Relaxed point defects in Cs3Bi2Cu3O6 (R-3m)

Each is one defect in a periodic cell, named by the atoms that it adds and removes. Nearby atoms may have rearranged, and its site needn't be the most stable one. Unless it was free, the lattice is the bulk crystal's, which may come from another functional.

Bi in place of one O atom (Bi9Cs12Cu12O23, charge +3), loosely relaxed in r2SCAN+rVV10:
56
Lattice="-6.5679 -3.792 8.366 0 7.584 8.366 -6.5679 3.792 -8.366" pbc="T T T"
O -4.794 4.614 -2.624
Cs -6.634 7.577 -2.474
Cs -3.282 1.793 -2.443
O -6.542 2.004 -2.402
O -8.043 4.815 -2.399
Cs -9.784 1.906 -2.173
Bi -6.42 3.877 -1.545
Cs -3.255 5.666 0.032
Cs -9.784 5.772 0.047
Cs -6.629 11.267 0.029
Bi -3.435 1.859 1.415
Bi -6.619 7.597 1.363
Bi -9.567 1.753 1.819
O -11.488 0.949 2.134
O -9.965 3.789 2.193
O -4.989 6.671 2.243
O -3.171 3.701 2.264
Cs -6.532 4.05 2.316
O -1.983 0.816 2.396
O -8.139 6.663 2.377
O -6.58 9.391 2.355
O -5.029 1.341 2.693
Bi -6.833 0.146 3.56
Cu -11.534 0.824 3.944
Cu -9.79 3.863 3.997
Cu -3.236 3.73 4.083
Cu -4.923 6.621 4.064
Cu -1.791 0.976 4.19
Cu -8.231 6.671 4.18
Cu -6.562 9.45 4.159
Cu -9.226 1.52 4.431
Cu -4.571 1.277 4.526
O -7.913 0.636 5.551
O -9.617 3.735 5.79
Cs -6.499 3.833 5.934
O -3.272 3.822 5.887
O -11.554 6.343 5.946
O -4.858 6.552 5.873
O -1.704 6.634 5.888
O -8.384 6.643 5.981
O -6.306 -1.918 6.285
O -4.893 0.91 6.289
Bi -9.891 5.523 6.834
Bi -3.254 5.656 6.834
Bi -6.573 -0.019 7.032
Cs -6.559 7.56 7.92
Bi -6.624 3.932 9.794
O -8.081 2.771 10.634
Cs -6.516 -0.046 10.74
Cs -10.071 5.534 10.674
O -4.983 3.201 10.758
Cs -3.179 5.622 10.86
O -6.974 5.567 11.092
Cu -8.156 2.815 12.453
Cu -5.038 2.918 12.548
Cu -6.574 5.205 12.903

Bi in place of one O atom (Bi9Cs12Cu12O23, charge +5), relaxed in r2SCAN+rVV10:
56
Lattice="-6.5679 -3.792 8.366 0 7.584 8.366 -6.5679 3.792 -8.366" pbc="T T T"
Cu -5.232 4.583 -4.538
Cu -6.614 2.068 -4.211
Cu -8.167 4.772 -4.211
O -4.689 4.449 -2.781
O -7.824 5.051 -2.466
Cs -6.629 7.743 -2.514
Cs -3.416 1.69 -2.413
O -6.711 2.158 -2.401
Cs -9.861 1.858 -2.05
Bi -6.338 3.988 -1.546
Cs -9.76 5.739 -0.104
Cs -3.259 5.769 0.355
Bi -3.395 1.76 1.422
Bi -6.633 7.618 1.397
O -11.739 1.243 2.051
O -9.798 3.857 2.091
Bi -9.743 1.794 2.199
O -3.187 3.601 2.28
Cs -6.519 4.05 2.293
O -5.034 6.681 2.32
O -1.981 0.699 2.413
O -8.192 6.666 2.356
O -6.525 9.439 2.368
O -5.068 1.265 2.708
Bi -6.815 0.061 3.308
Cu -9.807 4.107 3.898
Cu -3.279 3.655 4.094
Cu -11.414 6.526 4.082
Cu -8.295 6.465 4.142
Cu -4.941 6.623 4.125
Cu -4.658 1.064 4.513
Cu -9.685 1.779 4.966
O -7.845 1.004 5.112
O -9.902 3.703 5.7
O -3.387 3.789 5.88
Cs -6.477 3.883 5.922
O -8.272 6.326 5.945
O -1.667 6.526 5.91
O -11.35 6.576 5.888
O -4.843 6.573 5.926
O -4.953 0.639 6.243
O -7 -1.762 6.355
Bi -9.905 5.473 6.847
Bi -6.884 0.231 6.851
Bi -3.264 5.61 6.852
Cs -6.613 7.62 7.787
Cs -0.065 7.46 8.312
Bi -6.426 4.004 9.839
Cs -6.593 0.085 10.607
O -5.047 2.75 10.648
O -8.142 3.315 10.719
Cs -10.113 5.561 10.715
Cs -3.08 5.528 10.899
O -6.077 5.572 11.26
Cu -8.148 3.021 12.508
Cu -6.578 5.324 13.033

Bi in place of one O atom (Bi9Cs12Cu12O23, charge -1), loosely relaxed in r2SCAN+rVV10:
56
Lattice="-6.5679 -3.792 8.366 0 7.584 8.366 -6.5679 3.792 -8.366" pbc="T T T"
Cu -6.612 1.985 -4.244
Cu -8.07 4.738 -4.22
Cs -9.774 1.814 -2.458
Cs -3.126 1.895 -2.46
O -4.756 4.643 -2.511
Cs -6.55 7.598 -2.494
O -6.539 2.007 -2.431
O -7.934 4.809 -2.405
Bi -6.385 3.825 -1.469
Cs -9.842 5.583 -0.093
Cs -3.378 5.753 0.379
Bi -9.621 1.741 1.389
Bi -3.16 1.949 1.351
Bi -6.759 7.626 1.373
O -9.84 3.704 2.135
O -11.442 0.995 2.175
O -4.802 1.025 2.168
O -1.646 0.951 2.334
O -8.376 6.762 2.301
O -6.7 9.46 2.307
O -3.228 3.718 2.418
Cs -6.497 3.985 2.359
O -5.248 6.7 2.434
Bi -7.911 0.685 3.51
Cu -11.401 0.902 4.011
Cu -4.996 0.919 4.003
Cu -9.835 3.734 3.969
Cu -8.337 6.523 4.1
Cu -3.26 3.723 4.223
Cu -11.426 6.478 4.153
Cu -5.068 6.72 4.239
Cu -9.344 1.629 5.429
O -6.705 -1.823 5.845
O -4.948 0.845 5.84
O -9.872 3.658 5.815
Cs -6.473 3.57 5.938
O -8.189 6.351 5.903
O -3.325 3.833 6.029
O -11.303 6.491 5.975
O -1.587 6.468 6.024
O -4.765 6.699 6.019
O -8.034 1.004 6.872
Bi -9.766 5.461 6.876
Bi -6.319 -0.164 7.018
Bi -3.241 5.671 6.963
Cs -6.512 7.533 8.172
Cs -13.04 7.585 8.286
Bi -6.542 3.701 9.741
O -6.213 5.548 10.57
Cs -6.394 -0.162 10.707
O -5.107 2.598 10.728
Cs -10.149 5.516 10.69
O -8.238 3.165 10.804
Cs -3.296 5.809 10.75
Cu -6.507 5.74 12.386
Cu -8.148 2.914 12.593

Bi in place of one O atom (Bi9Cs12Cu12O23, charge +2, atomic moments summing to 0.8 μB), loosely relaxed in r2SCAN+rVV10:
56
Lattice="-6.5679 -3.792 8.366 0 7.584 8.366 -6.5679 3.792 -8.366" pbc="T T T"
Cu -4.959 4.646 -4.286
Cs -3.251 1.864 -2.479
O -4.915 4.793 -2.481
Cs -6.62 7.553 -2.463
O -6.416 1.99 -2.351
O -8.136 4.655 -2.41
Cs -9.771 1.835 -2.148
Bi -6.484 3.855 -1.471
Cs -6.519 11.312 0.029
Cs -3.23 5.622 0.112
Bi -3.381 1.773 1.354
Bi -6.645 7.598 1.387
Bi -9.608 1.862 1.943
O -10.361 3.837 1.978
O -11.401 0.81 2.271
O -1.801 0.916 2.343
O -3.393 3.626 2.268
Cs -6.442 4.004 2.335
O -5.002 6.681 2.266
O -8.145 6.595 2.381
O -6.628 9.383 2.405
O -4.907 0.95 2.498
Bi -7.29 0.332 3.681
Cu -9.983 4.137 3.743
Cu -3.289 3.705 4.081
Cu -4.915 6.643 4.088
Cu -1.742 0.896 4.156
Cu -11.494 6.576 4.205
Cu -8.249 6.612 4.185
Cu -6.524 9.451 4.21
Cu -4.725 1.065 4.349
Cu -9.333 1.938 4.696
O -9.57 3.793 5.515
O -8.084 0.743 5.785
Cs -6.407 3.829 5.93
O -3.167 3.882 5.876
O -4.83 6.573 5.897
O -1.658 6.709 5.943
O -11.473 6.297 6.002
O -8.341 6.601 5.999
O -6.32 -1.852 6.165
O -4.958 0.991 6.161
Bi -9.809 5.416 6.815
Bi -3.212 5.704 6.852
Bi -6.531 0.004 7.047
Cs -6.518 7.513 8.059
Cs -3.217 2.011 8.317
Bi -6.501 3.799 9.78
Cs -9.991 5.483 10.643
Cs -6.705 -0.12 10.724
O -8.051 2.791 10.694
O -4.891 3.028 10.781
O -6.633 5.547 10.898
Cs -3.264 5.654 10.875
Cu -8.102 2.871 12.507
Cu -6.473 5.389 12.742

Bi in place of one O atom (Bi9Cs12Cu12O23, charge +4, atomic moments summing to 0.8 μB), loosely relaxed in r2SCAN+rVV10:
56
Lattice="-6.5679 -3.792 8.366 0 7.584 8.366 -6.5679 3.792 -8.366" pbc="T T T"
Cu -5.257 4.501 -4.521
Cu -6.63 2.08 -4.219
O -4.794 4.497 -2.716
Cs -6.639 7.733 -2.594
O -7.919 5.049 -2.456
Cs -3.428 1.733 -2.44
O -6.783 2.171 -2.414
Cs -9.982 1.946 -1.983
Bi -6.445 3.99 -1.52
Cs -3.265 5.751 0.366
Bi -3.319 1.819 1.406
Bi -6.654 7.623 1.384
O -11.545 1.058 2.045
O -9.708 3.777 2.099
O -3.028 3.641 2.286
Cs -6.522 4.022 2.299
O -8.216 6.694 2.346
O -5.062 6.666 2.303
O -1.904 0.724 2.376
O -6.515 9.434 2.359
Bi -9.608 1.726 2.499
O -4.936 1.347 2.696
Bi -6.648 -0.003 3.282
Cu -9.841 4.159 3.903
Cu -1.619 0.991 4.144
Cu -3.215 3.686 4.094
Cu -11.43 6.505 4.073
Cu -8.312 6.49 4.135
Cu -4.929 6.626 4.108
Cu -4.589 1.194 4.536
O -7.962 0.98 4.943
Cu -9.783 1.839 5.152
O -9.987 3.778 5.724
O -3.391 3.811 5.883
Cs -6.485 3.895 5.914
O -8.283 6.34 5.94
O -1.658 6.533 5.91
O -4.817 6.594 5.912
O -11.358 6.656 5.879
O -7.005 -1.748 6.345
O -5.017 0.764 6.264
Bi -6.981 0.284 6.724
Bi -9.937 5.545 6.857
Bi -3.25 5.624 6.861
Cs -6.609 7.639 7.785
Cs -3.228 1.928 8.298
Cs -0.051 7.496 8.321
Bi -6.432 3.906 9.83
Cs -6.449 -0.087 10.457
O -5.083 2.61 10.641
O -8.168 3.249 10.7
Cs -10.078 5.57 10.703
Cs -3.102 5.578 10.94
O -6.068 5.419 11.252
Cu -8.166 2.99 12.494
Cu -6.617 5.223 13.03

Bi in place of one Cs atom (Bi9Cs11Cu12O24, charge +2), loosely relaxed in r2SCAN+rVV10:
56
Lattice="-6.5679 -3.792 8.366 0 7.584 8.366 -6.5679 3.792 -8.366" pbc="T T T"
Cu -6.565 1.933 -4.158
Cu -8.177 4.724 -4.158
Cu -4.956 4.724 -4.156
Cs -9.668 2.005 -2.418
Cs -3.463 1.999 -2.417
Cs -6.569 7.384 -2.417
O -6.56 1.976 -2.339
O -8.138 4.711 -2.338
O -4.982 4.712 -2.338
Bi -6.56 3.799 -1.369
Cs -6.567 0.018 0.066
Cs -9.835 5.68 0.067
Cs -3.298 5.681 0.063
Bi -9.9 1.867 1.44
Bi -3.253 1.875 1.438
Bi -6.568 7.619 1.438
O -8.268 0.97 2.341
O -4.884 0.977 2.341
O -9.86 3.73 2.341
O -3.299 3.736 2.344
O -8.16 6.654 2.342
O -4.98 6.651 2.344
O -11.462 0.964 2.409
O -1.69 0.971 2.408
Cs -6.57 3.789 2.357
O -6.57 9.425 2.408
Cu -8.152 0.858 4.139
Cu -4.983 0.859 4.138
Cu -9.902 3.886 4.138
Cu -3.239 3.897 4.141
Cu -8.315 6.631 4.138
Cu -4.812 6.622 4.141
O -8.13 0.74 5.95
O -4.993 0.735 5.948
Cs -6.572 3.793 5.889
O -9.993 3.966 5.949
O -8.431 6.688 5.948
O -6.564 -2.054 6.009
O -3.128 3.969 5.951
O -11.631 6.722 6.01
O -4.694 6.687 5.951
O -1.502 6.72 6.011
Bi -6.563 -0.057 6.96
Bi -9.902 5.723 6.959
Bi -3.228 5.722 6.965
Bi -6.569 3.789 9.722
O -8.128 2.888 10.715
O -5.011 2.887 10.715
O -6.572 5.591 10.714
Cs -6.571 -0.088 10.76
Cs -9.928 5.726 10.759
Cs -3.204 5.732 10.761
Cu -8.045 2.939 12.52
Cu -5.096 2.944 12.52
Cu -6.566 5.493 12.519
Bi -6.569 3.794 15.583

Bi in place of one Cs atom (Bi9Cs11Cu12O24, charge +1, atomic moments summing to 0.6 μB), loosely relaxed in r2SCAN+rVV10:
56
Lattice="-6.5679 -3.792 8.366 0 7.584 8.366 -6.5679 3.792 -8.366" pbc="T T T"
Cu -6.565 1.892 -4.091
Cu -8.204 4.738 -4.121
Cu -4.929 4.738 -4.1
Cs -9.712 1.975 -2.414
Cs -3.447 1.989 -2.423
Cs -6.567 7.439 -2.418
O -6.581 1.975 -2.276
O -8.151 4.721 -2.304
O -4.992 4.723 -2.286
Bi -6.577 3.81 -1.331
Cs -6.564 0.007 0.036
Cs -9.849 5.684 0.042
Cs -3.283 5.678 0.03
Bi -9.898 1.856 1.446
Bi -3.248 1.868 1.443
Bi -6.558 7.62 1.451
O -8.253 0.974 2.339
O -4.888 0.98 2.339
O -9.861 3.729 2.335
O -3.303 3.735 2.335
O -8.161 6.65 2.338
O -4.975 6.627 2.343
O -1.702 0.97 2.444
Cs -6.577 3.787 2.382
O -11.43 0.96 2.467
O -6.547 9.392 2.479
Cu -4.984 0.835 4.138
Cu -8.148 0.861 4.14
Cu -9.901 3.888 4.135
Cu -3.221 3.918 4.132
Cu -8.316 6.623 4.139
Cu -4.806 6.608 4.144
O -6.707 -2.067 5.922
O -4.991 0.685 5.947
Cs -6.505 3.746 5.885
O -9.993 3.967 5.947
O -3.079 3.997 5.942
O -1.568 6.864 5.928
O -8.122 0.769 5.956
O -11.6 6.741 6.002
O -8.418 6.676 5.95
O -4.714 6.669 5.958
Bi -6.578 -0.156 6.926
Bi -9.915 5.733 6.949
Bi -3.153 5.783 6.932
Bi -6.549 3.776 9.684
O -6.559 5.593 10.646
Cs -6.562 -0.111 10.743
O -8.132 2.895 10.652
O -5.012 2.88 10.715
Cs -9.933 5.729 10.761
Cs -3.178 5.731 10.752
Cu -8.076 3.004 12.459
Cu -5.106 2.96 12.519
Cu -6.62 5.503 12.456
Bi -6.525 3.759 15.714

Bi in place of one Cu atom (Bi9Cs12Cu11O24, charge +2), loosely relaxed in r2SCAN+rVV10:
56
Lattice="-6.5679 -3.792 8.366 0 7.584 8.366 -6.5679 3.792 -8.366" pbc="T T T"
Cu -5.069 4.67 -4.291
Cs -9.747 1.925 -2.482
O -5.077 4.681 -2.485
O -6.658 1.92 -2.448
Cs -6.308 7.554 -2.388
Cs -3.294 1.97 -2.227
O -8.28 4.647 -2.042
Bi -6.55 3.7 -1.413
Cs -6.542 11.174 -0.157
Cs -6.49 0.066 0.151
Cs -9.881 5.611 0.168
Bi -9.944 1.687 1.335
O -4.064 3.638 1.493
Bi -6.356 7.251 1.501
Bi -2.952 1.87 1.643
O -9.808 3.547 2.241
O -8.433 0.722 2.344
O -11.639 0.955 2.266
O -6.4 9.137 2.314
Cs -6.78 3.47 2.428
O -8.042 6.507 2.391
O -4.381 0.666 2.471
O -5.018 6.389 2.879
Bi -3.261 4.934 3.158
O -2.128 2.8 3.319
Cu -9.805 3.757 4.047
Cu -8.272 0.764 4.143
Cu -6.496 9.263 4.136
Cu -7.999 6.581 4.214
Cu -4.704 0.788 4.253
Cu -5.234 6.937 4.666
Cu -2.045 1.689 4.766
O -4.085 4.317 5.035
O -9.827 3.95 5.841
O -8.091 0.815 5.94
O -6.607 -1.971 5.997
O -4.951 0.839 6.044
Cs -6.704 3.564 5.981
O -8.046 6.558 6.022
O -11.283 6.734 6.01
O -1.594 6.125 6.115
O -4.607 6.983 6.413
Bi -3.421 5.339 6.732
Bi -6.539 -0.133 6.925
Bi -9.712 5.728 6.897
Cs -9.825 1.932 7.849
Bi -6.592 3.802 9.791
Cs -6.178 0.126 10.733
Cs -3.187 5.443 10.663
O -6.542 5.605 10.741
O -5.009 2.923 10.765
Cs -9.852 5.608 10.85
O -8.104 2.933 10.926
Cu -4.96 2.957 12.584
Cu -6.559 5.57 12.556
Cu -7.887 2.88 12.766

Bi in place of one Cu atom (Bi9Cs12Cu11O24, charge +1, atomic moments summing to 0.8 μB), loosely relaxed in r2SCAN+rVV10:
56
Lattice="-6.5679 -3.792 8.366 0 7.584 8.366 -6.5679 3.792 -8.366" pbc="T T T"
Cu -5.071 4.763 -4.288
O -5.142 4.842 -2.485
Cs -9.763 1.879 -2.411
O -6.482 1.937 -2.439
Cs -6.407 7.627 -2.406
Cs -3.31 2.045 -2.178
O -8.336 4.478 -2.106
Bi -6.526 3.738 -1.421
Cs -6.506 0.061 0.117
Cs -9.87 5.701 0.065
O -3.984 3.083 0.723
Bi -9.911 1.769 1.366
Bi -6.424 7.393 1.485
Bi -2.949 1.578 1.614
O -11.597 0.989 2.27
Cs -6.667 3.42 2.258
O -9.803 3.628 2.265
O -6.571 9.278 2.314
O -8.399 0.8 2.372
O -8.063 6.516 2.355
O -4.602 0.669 2.461
O -4.943 6.601 2.699
O -2.241 2.705 3.293
Bi -3.46 4.575 3.699
Cu -9.769 3.775 4.08
Cu -6.509 9.373 4.132
Cu -8.254 0.87 4.175
Cu -8.056 6.544 4.171
Cu -4.804 0.769 4.255
Cu -5.061 6.849 4.512
Cu -2.102 1.575 4.736
O -3.419 4.018 5.809
Cs -6.551 3.68 5.89
O -9.785 3.883 5.886
O -6.566 -1.876 6.013
O -8.099 0.927 5.976
O -1.593 6.536 6.033
O -11.288 6.634 5.987
O -8.084 6.557 5.98
O -4.959 0.876 6.057
O -4.726 6.817 6.298
Bi -9.698 5.675 6.9
Bi -6.566 -0.046 6.959
Bi -3.176 5.676 7.032
Cs -9.856 1.922 8.107
Cs -12.981 7.461 8.194
Bi -6.614 3.785 9.761
Cs -6.271 0.109 10.726
O -8.155 2.817 10.743
O -5.023 2.901 10.74
Cs -3.267 5.404 10.815
O -6.637 5.577 10.757
Cs -9.845 5.631 10.886
Cu -8.142 2.795 12.579
Cu -4.922 2.89 12.555
Cu -6.58 5.628 12.57
